Relaxed crystal structures

CuInS2 (P-4m2), relaxed in r2SCAN+rVV10:
{"group": "P-4m2", "cell": {"a": 3.916, "c": 5.462}, "sites": [["Cu", "1a", 0, 0, 0], ["In", "1c", 0.5, 0.5, 0.5], ["S", "2g", 0, 0.5, 0.2211]]}

NaCu4S4 (P-3m1), relaxed in r2SCAN+rVV10:
{"group": "P-3m1", "cell": {"a": 3.778, "c": 12.466}, "sites": [["Na", "1a", 0, 0, 0], ["S", "2d", "1/3", "2/3", 0.1462], ["Cu", "2d", "2/3", "1/3", 0.1985], ["Cu", "2d", "1/3", "2/3", 0.3432], ["S", "2d", "2/3", "1/3", 0.3841]]}

AgCuS4 (P2/m), relaxed in r2SCAN+rVV10:
{"group": "P2/m", "cell": {"a": 4.833, "b": 3.698, "c": 6, "beta": 89.73}, "sites": [["Cu", "1a", 0, 0, 0], ["Ag", "1h", 0.5, 0.5, 0.5], ["S", "2m", 0.1524, 0, 0.3855], ["S", "2n", 0.6785, 0.5, 0.089]]}

Cu2SeS3 (Pm), relaxed in r2SCAN+rVV10:
{"group": "Pm", "cell": {"a": 4.769, "b": 3.611, "c": 5.9, "beta": 90.15}, "sites": [["Cu", "1a", 0, 0, 0], ["Cu", "1b", 0.5248, 0.5, 0.5226], ["Se", "1a", 0.1895, 0, 0.3968], ["S", "1a", 0.8283, 0, 0.6217], ["S", "1b", 0.6794, 0.5, 0.1117], ["S", "1b", 0.3365, 0.5, 0.9054]]}

CuS (F-43m), relaxed in r2SCAN+rVV10:
{"group": "F-43m", "cell": {"a": 5.145}, "sites": [["Cu", "4a", 0, 0, 0], ["S", "4c", 0.25, 0.25, 0.25]]}

AgCuS2 (I-42d), relaxed in r2SCAN+rVV10:
{"group": "I-42d", "cell": {"a": 5.523, "c": 10.18}, "sites": [["Cu", "4a", 0, 0, 0], ["Ag", "4b", 0, 0, 0.5], ["S", "8d", 0.2111, 0.25, 0.125]]}

CuPdS4 (P2/m), relaxed in r2SCAN+rVV10:
{"group": "P2/m", "cell": {"a": 4.75, "b": 3.703, "c": 5.756, "beta": 89.26}, "sites": [["Cu", "1a", 0, 0, 0], ["Pd", "1h", 0.5, 0.5, 0.5], ["S", "2m", 0.1708, 0, 0.3942], ["S", "2n", 0.6744, 0.5, 0.1035]]}

AgCu3S5 (R3m), relaxed in r2SCAN+rVV10:
{"group": "R3m", "cell": {"a": 3.789, "c": 38.756}, "sites": [["Ag", "3a", 0, 0, 0.5], ["Cu", "3a", 0, 0, 0.6681], ["Cu", "3a", 0, 0, 0.3924], ["Cu", "3a", 0, 0, 0.2736], ["S", "3a", 0, 0, 0.3331], ["S", "3a", 0, 0, 0.0783], ["S", "3a", 0, 0, 0.9217], ["S", "3a", 0, 0, 0.1313], ["S", "3a", 0, 0, 0.8688]]}

AgCu3S5 (R3m), relaxed in r2SCAN:
{"group": "R3m", "cell": {"a": 3.809, "c": 38.902}, "sites": [["Ag", "3a", 0, 0, 0.5], ["Cu", "3a", 0, 0, 0.6673], ["Cu", "3a", 0, 0, 0.3926], ["Cu", "3a", 0, 0, 0.2737], ["S", "3a", 0, 0, 0.3332], ["S", "3a", 0, 0, 0.0785], ["S", "3a", 0, 0, 0.9216], ["S", "3a", 0, 0, 0.1314], ["S", "3a", 0, 0, 0.8688]]}

AgCu3S5 (R3m), relaxed in r2SCAN+rVV10:
{"group": "R3m", "cell": {"a": 3.785, "c": 40.951}, "sites": [["Ag", "3a", 0, 0, 0.8186], ["Cu", "3a", 0, 0, 0.6641], ["Cu", "3a", 0, 0, 0.3919], ["Cu", "3a", 0, 0, 0.2793], ["S", "3a", 0, 0, 0.3356], ["S", "3a", 0, 0, 0.0752], ["S", "3a", 0, 0, 0.9268], ["S", "3a", 0, 0, 0.1257], ["S", "3a", 0, 0, 0.878]]}

AgCu3S5 (P-6m2), relaxed in r2SCAN+rVV10:
{"group": "P-6m2", "cell": {"a": 3.762, "c": 13.188}, "sites": [["Ag", "1f", "2/3", "1/3", 0.5], ["Cu", "1e", "2/3", "1/3", 0], ["Cu", "2h", "1/3", "2/3", 0.175], ["S", "1c", "1/3", "2/3", 0], ["S", "2g", 0, 0, 0.2318], ["S", "2g", 0, 0, 0.3862]]}
